Relaxed structures: P4mm PbTiO3(100) on Fddd Sc2Te3(001)

6 cells of PbTiO3(100) on 2 of Sc2Te3(001), with [001] along [100]; the film is strained by +0.0% and −0.1% in the plane and +0.2% along its normal. The learned potential PET-MAD placed the film on the substrate, for up to three pairs of terminations. DFT then relaxed up to 6 Å on each side of the interface, with the rest of the substrate held and the rest of the film rigid, and the same atoms of each slab alone.

The interface (90 O, 30 Pb, 32 Sc, 48 Te and 30 Ti atoms), relaxed in r2SCAN+rVV10:
230
Lattice="-4.7678 6.7459 0 -9.5447 -6.7459 0 0 0 56" pbc="T T F"
Te -9.681 -1.777 6.636
Te -2.524 -1.777 6.636
Te -11.783 1.778 6.64
Te -4.627 1.778 6.64
Sc -11.927 -3.367 7.185
Sc -4.771 -3.367 7.185
Sc -8.351 -3.371 8.683
Sc -10.735 0.004 8.683
Sc -3.579 0.004 8.683
Sc -5.963 3.374 8.683
Te -13.184 -1.579 8.891
Te -6.028 -1.579 8.891
Te -8.289 1.582 8.89
Te -1.132 1.582 8.89
Te -7.147 -5.038 10.807
Te -9.549 -1.707 10.807
Te -4.759 1.708 10.807
Te -7.16 5.039 10.807
Sc -11.928 -3.37 10.877
Sc -4.771 -3.37 10.877
Sc -8.351 -3.373 12.913
Te -5.963 -1.687 12.885
Te -8.349 1.687 12.885
Te -1.193 1.687 12.885
Sc -5.962 3.373 12.913
Te -3.575 5.059 12.885
Sc -4.772 -3.373 14.932
Te -9.56 -1.661 14.942
Te -2.404 -1.661 14.942
Te -11.909 1.661 14.942
Te -4.752 1.661 14.942
Sc -2.384 3.373 14.932
Sc -7.156 0 14.951
Sc 0 0 14.951
Sc -8.351 -3.373 16.971
Te -5.965 -1.685 16.999
Te -8.348 1.685 16.999
Te -1.192 1.685 16.999
Sc -5.962 3.373 16.971
Te -3.576 5.061 16.999
Te -7.159 -5.058 19.066
Te -9.542 -1.688 19.066
Sc -7.156 0 19.094
Sc 0 0 19.094
Te -4.771 1.688 19.066
Te -7.154 5.058 19.066
Sc -8.351 -3.373 21.114
Te -5.947 -1.711 21.123
Sc -10.734 0 21.133
Sc -3.578 0 21.133
Te -8.366 1.711 21.123
Te -1.21 1.712 21.123
Sc -5.962 3.373 21.114
Te -3.558 5.034 21.123
Te -9.543 -1.686 23.18
Te -2.387 -1.686 23.18
Sc -7.156 0 23.152
Sc 0 0 23.152
Te -11.925 1.686 23.18
Te -4.769 1.686 23.18
Te -10.716 -5.065 25.231
Te -13.113 -1.667 25.239
Te -5.935 -1.71 25.206
Te -8.373 1.692 25.203
Sc -10.742 0.012 25.275
Sc -3.56 -0.008 25.302
Te -4.887 1.882 27.059
Sc -11.888 -3.372 27.247
Sc -7.148 -0.017 27.203
Te -9.507 -1.723 27.306
Sc -0.015 -0.003 27.296
Sc -9.497 3.399 27.263
Te -7.146 -5.029 27.382
Te -2.505 -1.521 27.518
Te -6.035 -1.737 29.24
Te -12.961 -1.655 29.291
Sc -10.61 0.012 29.334
Te -8.268 1.67 29.253
Te -1.258 1.655 29.312
Sc -4.157 0.643 29.565
O -4.877 2.179 30.553
O -4.132 -0.349 31.303
O -10.363 -0.234 31.361
O -6.6 4.588 31.73
O -7.999 -3.668 31.797
Ti -9.412 -4.992 31.937
Ti -6.462 -2.755 31.852
Ti -11.805 -1.655 31.919
Ti -8.486 0.63 31.895
O -9.977 2.746 31.943
Ti -5.534 3.091 31.906
O -7.515 -0.832 31.965
O -13.164 0.334 31.979
O -10.724 -3.024 32.058
Ti -2.636 -0.578 32.175
O -1.581 0.887 32.222
O -7.098 1.869 32.197
O -3.873 4.128 32.258
Pb -11.326 1.184 33.694
O -6.322 -2.388 33.78
Pb -8.974 -2.223 33.815
O -11.79 -1.205 33.832
O -8.942 0.791 33.788
Pb -8.232 3.25 33.765
O -9.49 -4.659 33.864
O -3.272 -0.457 33.892
Pb -5.743 0.001 33.856
Pb -2.506 2.386 33.862
O -5.5 3.008 33.879
Pb -4.766 5.598 33.899
O -10.733 -3.052 35.744
O -7.529 -0.778 35.728
O -7.201 1.997 35.733
O -9.953 2.56 35.739
O -3.94 4.279 35.745
Ti -9.345 -4.959 35.782
O -7.961 -3.567 35.79
Ti -6.178 -2.702 35.772
Ti -11.711 -1.55 35.812
O -4.799 -1.358 35.846
Ti -2.967 -0.506 35.827
O -13.094 0.32 35.777
Ti -8.588 0.654 35.788
O -1.589 0.878 35.762
O -4.385 1.405 35.82
Ti -5.39 2.877 35.753
O -6.729 4.784 35.839
O -10.329 -0.237 35.875
O -9.566 -4.744 37.732
O -6.385 -2.495 37.732
Pb -8.833 -2.249 37.733
O -11.95 -1.371 37.732
O -3.203 -0.247 37.732
Pb -5.651 0 37.733
O -8.769 0.878 37.732
Pb -11.217 1.124 37.733
Pb -2.47 2.248 37.733
O -5.587 3.126 37.732
Pb -8.035 3.373 37.733
Pb -4.854 5.621 37.733
Ti -9.337 -4.958 39.683
O -7.967 -3.61 39.683
O -10.753 -3.09 39.683
Ti -6.155 -2.709 39.683
Ti -11.721 -1.585 39.683
O -4.785 -1.362 39.683
O -7.571 -0.841 39.683
Ti -2.974 -0.461 39.683
O -10.351 -0.237 39.683
O -13.137 0.283 39.683
Ti -8.539 0.663 39.683
O -1.604 0.887 39.683
O -4.39 1.407 39.683
O -7.169 2.011 39.683
O -9.955 2.531 39.683
Ti -5.358 2.912 39.683
O -3.988 4.26 39.683
O -6.774 4.78 39.683
O -9.566 -4.744 41.634
O -6.385 -2.495 41.634
Pb -8.833 -2.249 41.635
O -11.95 -1.371 41.634
O -3.203 -0.247 41.634
Pb -5.651 0 41.635
O -8.769 0.878 41.634
Pb -11.217 1.124 41.635
Pb -2.47 2.248 41.635
O -5.587 3.126 41.634
Pb -8.035 3.373 41.635
Pb -4.854 5.621 41.635
Ti -9.337 -4.958 43.585
O -7.967 -3.61 43.585
O -10.753 -3.09 43.585
Ti -6.155 -2.709 43.585
Ti -11.721 -1.585 43.585
O -4.785 -1.362 43.585
O -7.571 -0.841 43.585
Ti -2.974 -0.461 43.585
O -10.351 -0.237 43.585
O -13.137 0.283 43.585
Ti -8.539 0.663 43.585
O -1.604 0.887 43.585
O -4.39 1.407 43.585
O -7.169 2.011 43.585
O -9.955 2.531 43.585
Ti -5.358 2.912 43.585
O -3.988 4.26 43.585
O -6.774 4.78 43.585
O -9.571 -4.728 45.518
O -6.389 -2.48 45.518
Pb -8.835 -2.288 45.496
O -11.955 -1.355 45.518
O -3.208 -0.231 45.518
Pb -5.654 -0.039 45.496
O -8.773 0.893 45.518
Pb -11.219 1.085 45.496
Pb -2.472 2.21 45.496
O -5.592 3.142 45.518
Pb -8.038 3.334 45.496
Pb -4.856 5.583 45.496
Ti -9.358 -4.995 47.524
O -7.984 -3.58 47.49
O -10.738 -3.086 47.511
Ti -6.177 -2.746 47.524
Ti -11.742 -1.622 47.524
O -4.802 -1.331 47.49
O -7.556 -0.838 47.511
Ti -2.995 -0.497 47.524
O -10.368 -0.207 47.49
O -13.121 0.287 47.511
Ti -8.56 0.627 47.524
O -1.621 0.918 47.49
O -4.374 1.411 47.511
O -7.186 2.042 47.49
O -9.94 2.535 47.511
Ti -5.379 2.876 47.524
O -4.005 4.29 47.49
O -6.758 4.784 47.511
O -9.573 -4.698 49.372
Pb -8.76 -2.434 49.359
O -6.392 -2.45 49.372
O -11.957 -1.326 49.372
Pb -5.578 -0.185 49.359
O -3.21 -0.201 49.372
Pb -11.144 0.939 49.359
O -8.776 0.923 49.372
Pb -2.397 2.063 49.359
Pb -7.962 3.188 49.359
O -5.594 3.172 49.372
Pb -4.78 5.436 49.359

The strained slab of P4mm PbTiO3(100) alone (90 O, 30 Pb and 30 Ti atoms), relaxed in r2SCAN+rVV10:
150
Lattice="-4.7678 6.7459 0 -9.5447 -6.7459 0 0 0 30.72" pbc="T T F"
O -7.938 -3.638 6.577
O -4.756 -1.39 6.577
O -1.575 0.859 6.576
O -10.334 -0.261 6.704
O -13.085 0.264 6.669
O -7.152 1.989 6.704
O -9.904 2.512 6.669
O -3.97 4.237 6.704
O -6.723 4.761 6.668
Ti -9.315 -5.049 6.786
O -10.778 -2.996 6.761
Ti -6.134 -2.8 6.786
Ti -11.783 -1.494 6.849
O -7.597 -0.748 6.761
Ti -2.952 -0.551 6.786
Ti -8.601 0.755 6.849
O -4.415 1.501 6.761
Ti -5.42 3.004 6.849
Pb -8.925 -2.198 8.26
Pb -5.743 0.05 8.26
Pb -2.562 2.299 8.26
O -9.489 -4.829 8.583
O -6.307 -2.579 8.583
O -3.126 -0.331 8.583
O -11.942 -1.344 8.669
O -8.759 0.905 8.669
Pb -11.288 1.162 8.691
O -5.578 3.154 8.669
Pb -8.107 3.411 8.693
Pb -4.926 5.66 8.694
Ti -9.348 -4.936 10.605
O -7.941 -3.635 10.6
O -10.708 -3.088 10.605
Ti -6.166 -2.688 10.605
Ti -11.701 -1.639 10.63
O -4.76 -1.385 10.599
O -7.526 -0.839 10.605
Ti -2.985 -0.439 10.605
O -10.336 -0.233 10.594
O -13.119 0.321 10.588
Ti -8.52 0.61 10.63
O -1.578 0.863 10.599
O -4.345 1.409 10.604
O -7.154 2.015 10.595
O -9.938 2.57 10.588
Ti -5.338 2.858 10.63
O -3.973 4.264 10.595
O -6.755 4.819 10.588
O -9.555 -4.754 12.534
O -6.374 -2.506 12.534
Pb -8.822 -2.259 12.535
O -11.939 -1.381 12.534
O -3.192 -0.257 12.534
Pb -5.64 -0.01 12.535
O -8.758 0.867 12.534
Pb -11.206 1.114 12.535
Pb -2.459 2.238 12.535
O -5.576 3.116 12.534
Pb -8.024 3.363 12.535
Pb -4.843 5.611 12.535
Ti -9.326 -4.968 14.485
O -7.956 -3.62 14.485
O -10.742 -3.1 14.485
Ti -6.144 -2.72 14.485
Ti -11.71 -1.595 14.485
O -4.774 -1.372 14.485
O -7.56 -0.852 14.485
Ti -2.963 -0.471 14.485
O -10.34 -0.247 14.485
O -13.126 0.273 14.485
Ti -8.528 0.653 14.485
O -1.593 0.877 14.485
O -4.379 1.397 14.485
O -7.158 2.001 14.485
O -9.944 2.521 14.485
Ti -5.347 2.902 14.485
O -3.977 4.25 14.485
O -6.763 4.77 14.485
O -9.555 -4.754 16.436
O -6.374 -2.506 16.436
Pb -8.822 -2.259 16.437
O -11.939 -1.381 16.436
O -3.192 -0.257 16.436
Pb -5.64 -0.01 16.437
O -8.758 0.867 16.436
Pb -11.206 1.114 16.437
Pb -2.459 2.238 16.437
O -5.576 3.116 16.436
Pb -8.024 3.363 16.437
Pb -4.843 5.611 16.437
Ti -9.326 -4.968 18.387
O -7.956 -3.62 18.387
O -10.742 -3.1 18.387
Ti -6.144 -2.72 18.387
Ti -11.71 -1.595 18.387
O -4.774 -1.372 18.387
O -7.56 -0.852 18.387
Ti -2.963 -0.471 18.387
O -10.34 -0.247 18.387
O -13.126 0.273 18.387
Ti -8.528 0.653 18.387
O -1.593 0.877 18.387
O -4.379 1.397 18.387
O -7.158 2.001 18.387
O -9.944 2.521 18.387
Ti -5.347 2.902 18.387
O -3.977 4.25 18.387
O -6.763 4.77 18.387
O -9.56 -4.739 20.321
O -6.378 -2.49 20.321
Pb -8.824 -2.298 20.298
O -11.944 -1.366 20.321
O -3.197 -0.241 20.321
Pb -5.643 -0.049 20.298
O -8.762 0.883 20.321
Pb -11.208 1.075 20.298
Pb -2.461 2.2 20.298
O -5.581 3.132 20.321
Pb -8.027 3.324 20.298
Pb -4.845 5.572 20.298
Ti -9.347 -5.005 22.326
O -7.973 -3.59 22.292
O -10.726 -3.096 22.313
Ti -6.166 -2.756 22.326
Ti -11.731 -1.632 22.326
O -4.791 -1.341 22.292
O -7.545 -0.848 22.313
Ti -2.984 -0.507 22.326
O -10.357 -0.217 22.292
O -13.111 0.276 22.313
Ti -8.55 0.617 22.326
O -1.61 0.907 22.292
O -4.363 1.401 22.313
O -7.175 2.032 22.292
O -9.929 2.525 22.313
Ti -5.368 2.865 22.326
O -3.994 4.28 22.292
O -6.747 4.774 22.313
O -9.562 -4.708 24.174
O -6.381 -2.46 24.174
Pb -8.749 -2.444 24.162
O -11.946 -1.336 24.174
Pb -5.567 -0.195 24.162
O -3.199 -0.211 24.174
Pb -11.133 0.929 24.162
O -8.765 0.913 24.174
Pb -2.386 2.053 24.162
Pb -7.951 3.177 24.162
O -5.583 3.162 24.174
Pb -4.77 5.426 24.162

The interface (90 O, 30 Pb, 32 Sc, 48 Te and 30 Ti atoms), relaxed in r2SCAN+rVV10:
230
Lattice="-4.7678 6.7459 0 -9.5447 -6.7459 0 0 0 56" pbc="T T F"
Te -9.681 -1.777 6.557
Te -2.524 -1.777 6.557
Te -11.783 1.778 6.561
Te -4.627 1.778 6.561
Sc -11.927 -3.367 7.106
Sc -4.771 -3.367 7.106
Sc -8.351 -3.371 8.604
Sc -10.735 0.004 8.604
Sc -3.579 0.004 8.604
Sc -5.963 3.374 8.604
Te -13.184 -1.579 8.812
Te -6.028 -1.579 8.812
Te -8.289 1.582 8.812
Te -1.132 1.582 8.812
Te -7.147 -5.038 10.728
Te -9.549 -1.707 10.728
Te -4.759 1.708 10.728
Te -7.16 5.039 10.728
Sc -11.928 -3.37 10.798
Sc -4.771 -3.37 10.798
Sc -8.351 -3.373 12.834
Te -5.963 -1.687 12.806
Te -8.349 1.687 12.806
Te -1.193 1.687 12.806
Sc -5.962 3.373 12.834
Te -3.575 5.059 12.806
Sc -4.772 -3.373 14.854
Te -9.56 -1.661 14.863
Te -2.404 -1.661 14.863
Sc -7.156 0 14.873
Sc 0 0 14.873
Te -11.909 1.661 14.863
Te -4.752 1.661 14.863
Sc -2.384 3.373 14.854
Sc -8.351 -3.373 16.892
Te -5.965 -1.685 16.92
Te -8.348 1.685 16.92
Te -1.192 1.685 16.92
Sc -5.962 3.373 16.892
Te -3.576 5.061 16.92
Te -7.159 -5.058 18.987
Te -9.542 -1.688 18.987
Sc -7.156 0 19.015
Sc 0 0 19.015
Te -4.771 1.688 18.987
Te -7.154 5.058 18.987
Sc -8.351 -3.373 21.035
Te -5.947 -1.711 21.044
Te -8.366 1.711 21.044
Te -1.21 1.712 21.044
Sc -5.962 3.373 21.035
Te -3.558 5.034 21.044
Sc -10.734 0 21.054
Sc -3.578 0 21.054
Te -9.543 -1.686 23.101
Te -2.387 -1.686 23.101
Sc -7.156 0 23.073
Sc 0 0 23.073
Te -11.925 1.686 23.101
Te -4.769 1.686 23.101
Te -13.095 -1.678 25.09
Te -5.949 -1.702 25.126
Te -8.338 1.677 25.135
Te -1.225 1.698 25.086
Sc -10.717 0.015 25.196
Sc -3.594 -0.008 25.197
Sc -11.923 -3.349 27.113
Sc -0.018 0.009 27.099
Te -7.207 -4.984 27.227
Sc -7.157 -0.039 27.195
Te -4.807 1.769 27.23
Sc -9.502 3.369 27.203
Te -9.586 -1.677 27.333
Te -2.38 -1.651 27.326
Te -10.609 -4.957 29.112
Te -3.703 4.98 29.112
Te -5.811 -1.628 29.195
Te -8.456 1.575 29.195
Sc -10.991 0.054 29.328
Sc -3.527 0.261 29.323
O -11.515 0.253 31.212
O -3.53 0.817 31.198
Pb -11.78 -3.479 31.637
Pb -14.157 -0.102 31.631
Pb -6.282 -4.262 31.815
Pb -5.738 1.191 31.826
O -9.421 -3.302 31.931
Pb -3.165 -2.177 31.928
Pb -8.731 -1.06 31.927
O -5.603 4.457 31.935
O -6.395 -1.062 32.058
O -8.722 2.35 32.059
O -8.231 -5.195 33.645
O -13.398 -1.135 33.648
O -1.547 2.17 33.642
O -4.215 2.698 33.636
Ti -9.257 -3.726 33.711
O -10.64 -1.613 33.723
O -2.051 -0.593 33.726
Ti -5.245 4.167 33.706
Ti -6.129 -1.363 33.836
O -4.772 0.095 33.809
O -10.353 1.192 33.802
Ti -8.518 2.004 33.836
O -5.028 -2.785 33.908
O -7.883 -2.316 33.907
Ti -11.683 -0.186 33.888
O -7.567 0.477 33.907
Ti -3.012 0.889 33.891
O -7.042 3.327 33.911
O -9.554 -3.44 35.739
Pb -11.912 -3.149 35.735
Pb -3.197 -2.067 35.73
Pb -8.801 -0.956 35.734
O -11.891 -0.07 35.734
Pb -0.095 0.136 35.734
O -3.077 1.109 35.734
O -5.444 4.531 35.739
Pb -6.382 -4.203 35.785
O -6.325 -1.085 35.813
Pb -5.716 1.315 35.788
O -8.743 2.26 35.813
O -8.308 -5.111 37.706
O -11.088 -4.506 37.706
Ti -9.276 -3.606 37.706
O -5.126 -2.862 37.706
O -7.906 -2.258 37.706
O -10.692 -1.737 37.706
Ti -6.094 -1.357 37.706
O -13.471 -1.133 37.706
O -1.945 -0.613 37.706
Ti -11.66 -0.233 37.706
O -4.724 -0.009 37.706
O -7.51 0.511 37.706
Ti -2.913 0.892 37.706
O -10.29 1.115 37.706
Ti -8.478 2.016 37.706
O -4.328 2.76 37.706
O -7.108 3.364 37.706
Ti -5.297 4.265 37.706
Pb -9.569 -6.518 39.659
Pb -6.388 -4.269 39.659
O -9.505 -3.391 39.658
Pb -11.953 -3.145 39.659
Pb -3.206 -2.021 39.659
O -6.324 -1.143 39.658
Pb -8.772 -0.896 39.659
O -11.889 -0.018 39.658
O -3.142 1.106 39.658
Pb -5.59 1.352 39.659
O -8.707 2.23 39.658
O -5.526 4.479 39.658
O -8.308 -5.111 41.608
O -11.088 -4.506 41.608
Ti -9.276 -3.606 41.608
O -5.126 -2.862 41.608
O -7.906 -2.258 41.608
O -10.692 -1.737 41.608
Ti -6.094 -1.357 41.608
O -13.471 -1.133 41.608
O -1.945 -0.613 41.608
Ti -11.66 -0.233 41.608
O -4.724 -0.009 41.608
O -7.51 0.511 41.608
Ti -2.913 0.892 41.608
O -10.29 1.115 41.608
Ti -8.478 2.016 41.608
O -4.328 2.76 41.608
O -7.108 3.364 41.608
Ti -5.297 4.265 41.608
Pb -9.569 -6.518 43.561
Pb -6.388 -4.269 43.561
O -9.505 -3.391 43.56
Pb -11.953 -3.145 43.561
Pb -3.206 -2.021 43.561
O -6.324 -1.143 43.56
Pb -8.772 -0.896 43.561
O -11.889 -0.018 43.56
O -3.142 1.106 43.56
Pb -5.59 1.352 43.561
O -8.707 2.23 43.56
O -5.526 4.479 43.56
O -8.293 -5.082 45.491
O -11.084 -4.501 45.496
Ti -9.281 -3.616 45.472
O -5.111 -2.834 45.491
O -7.903 -2.252 45.496
O -10.677 -1.709 45.491
Ti -6.099 -1.368 45.472
O -13.468 -1.128 45.496
O -1.93 -0.585 45.491
Ti -11.665 -0.244 45.472
O -4.721 -0.004 45.496
O -7.495 0.539 45.491
Ti -2.918 0.881 45.472
O -10.287 1.12 45.496
Ti -8.483 2.005 45.472
O -4.314 2.788 45.491
O -7.105 3.369 45.496
Ti -5.302 4.254 45.472
O -9.478 -3.409 47.458
O -6.296 -1.161 47.458
O -11.862 -0.036 47.458
O -3.115 1.088 47.458
O -8.68 2.212 47.458
O -5.499 4.461 47.458
Pb -9.631 -6.493 47.604
Pb -6.449 -4.244 47.604
Pb -12.014 -3.12 47.604
Pb -3.268 -1.995 47.604
Pb -8.833 -0.871 47.604
Pb -5.651 1.378 47.604
O -8.293 -5.076 49.347
Ti -9.291 -3.614 49.268
O -5.112 -2.828 49.347
O -10.677 -1.703 49.347
Ti -6.109 -1.365 49.268
O -1.93 -0.579 49.347
Ti -11.675 -0.241 49.268
O -7.496 0.545 49.347
Ti -2.928 0.884 49.268
Ti -8.493 2.008 49.268
O -4.314 2.794 49.347
Ti -5.312 4.257 49.268
O -11.065 -4.535 49.458
O -7.883 -2.287 49.458
O -13.449 -1.162 49.458
O -4.702 -0.038 49.458
O -10.268 1.086 49.458
O -7.086 3.335 49.458

The strained slab of P4mm PbTiO3(100) alone (90 O, 30 Pb and 30 Ti atoms), relaxed in r2SCAN+rVV10:
150
Lattice="-4.7678 6.7459 0 -9.5447 -6.7459 0 0 0 30.72" pbc="T T F"
O -9.495 -3.363 6.593
Pb -11.864 -3.334 6.609
Pb -8.683 -1.086 6.609
O -6.313 -1.114 6.593
Pb -14.259 0.031 6.609
O -11.881 0.009 6.593
O -3.131 1.135 6.593
Pb -5.5 1.164 6.61
Pb -11.077 2.279 6.609
O -8.7 2.258 6.593
Pb -7.896 4.528 6.608
O -5.519 4.505 6.593
O -8.273 -5.115 8.449
Ti -9.284 -3.645 8.441
O -5.091 -2.867 8.448
O -10.659 -1.743 8.448
Ti -6.102 -1.397 8.441
O -1.907 -0.616 8.449
Ti -11.67 -0.274 8.441
O -7.478 0.505 8.449
Ti -2.92 0.852 8.442
Ti -8.489 1.975 8.441
O -4.299 2.752 8.448
Ti -5.307 4.223 8.441
O -11.09 -4.484 8.477
O -7.907 -2.236 8.476
O -13.473 -1.114 8.476
O -4.724 0.011 8.476
O -10.292 1.136 8.476
O -7.112 3.386 8.477
O -9.495 -3.383 10.444
O -6.313 -1.134 10.444
O -11.879 -0.011 10.444
O -3.131 1.114 10.444
O -8.698 2.238 10.444
O -5.516 4.487 10.444
Pb -9.57 -6.564 10.469
Pb -6.388 -4.315 10.469
Pb -11.952 -3.19 10.469
Pb -3.207 -2.067 10.469
Pb -8.77 -0.941 10.469
Pb -5.589 1.307 10.469
O -8.298 -5.118 12.377
O -11.078 -4.514 12.377
Ti -9.266 -3.613 12.377
O -5.116 -2.869 12.377
O -7.896 -2.265 12.377
O -10.682 -1.745 12.377
Ti -6.084 -1.365 12.377
O -13.461 -1.141 12.377
O -1.935 -0.621 12.377
Ti -11.65 -0.24 12.377
O -4.714 -0.017 12.377
O -7.5 0.503 12.377
Ti -2.903 0.884 12.377
O -10.28 1.108 12.377
Ti -8.468 2.008 12.377
O -4.319 2.752 12.377
O -7.098 3.356 12.377
Ti -5.287 4.257 12.377
Pb -9.559 -6.525 14.33
Pb -6.378 -4.277 14.33
O -9.495 -3.399 14.329
Pb -11.943 -3.152 14.33
Pb -3.196 -2.028 14.33
O -6.314 -1.15 14.329
Pb -8.762 -0.904 14.33
O -11.879 -0.026 14.329
O -3.132 1.098 14.329
Pb -5.58 1.345 14.33
O -8.697 2.223 14.329
O -5.516 4.471 14.329
O -8.298 -5.118 16.279
O -11.078 -4.514 16.279
Ti -9.266 -3.613 16.279
O -5.116 -2.869 16.279
O -7.896 -2.265 16.279
O -10.682 -1.745 16.279
Ti -6.084 -1.365 16.279
O -13.461 -1.141 16.279
O -1.935 -0.621 16.279
Ti -11.65 -0.24 16.279
O -4.714 -0.017 16.279
O -7.5 0.503 16.279
Ti -2.903 0.884 16.279
O -10.28 1.108 16.279
Ti -8.468 2.008 16.279
O -4.319 2.752 16.279
O -7.098 3.356 16.279
Ti -5.287 4.257 16.279
Pb -9.559 -6.525 18.232
Pb -6.378 -4.277 18.232
O -9.495 -3.399 18.231
Pb -11.943 -3.152 18.232
Pb -3.196 -2.028 18.232
O -6.314 -1.15 18.231
Pb -8.762 -0.904 18.232
O -11.879 -0.026 18.231
O -3.132 1.098 18.231
Pb -5.58 1.345 18.232
O -8.697 2.223 18.231
O -5.516 4.471 18.231
Ti -9.271 -3.624 20.143
Ti -6.089 -1.376 20.143
Ti -11.655 -0.251 20.143
Ti -2.908 0.873 20.143
Ti -8.473 1.997 20.143
Ti -5.292 4.246 20.143
O -8.283 -5.09 20.162
O -11.074 -4.509 20.167
O -5.101 -2.841 20.162
O -7.893 -2.26 20.167
O -10.667 -1.717 20.162
O -13.458 -1.136 20.167
O -1.92 -0.593 20.162
O -4.711 -0.011 20.167
O -7.485 0.532 20.162
O -10.277 1.113 20.167
O -4.304 2.78 20.162
O -7.095 3.361 20.167
O -9.468 -3.417 22.129
O -6.286 -1.168 22.129
O -11.852 -0.044 22.129
O -3.105 1.081 22.129
O -8.67 2.205 22.129
O -5.489 4.454 22.129
Pb -9.621 -6.5 22.275
Pb -6.439 -4.252 22.275
Pb -12.005 -3.127 22.275
Pb -3.257 -2.003 22.275
Pb -8.823 -0.879 22.275
Pb -5.641 1.37 22.275
Ti -9.281 -3.621 23.939
Ti -6.099 -1.373 23.939
Ti -11.665 -0.248 23.939
Ti -2.918 0.876 23.939
Ti -8.483 2 23.939
Ti -5.302 4.249 23.939
O -8.284 -5.084 24.018
O -5.102 -2.835 24.018
O -10.667 -1.711 24.018
O -1.92 -0.587 24.018
O -7.486 0.538 24.018
O -4.304 2.786 24.018
O -11.055 -4.543 24.129
O -7.873 -2.294 24.129
O -13.439 -1.17 24.129
O -4.692 -0.046 24.129
O -10.258 1.079 24.129
O -7.076 3.327 24.129
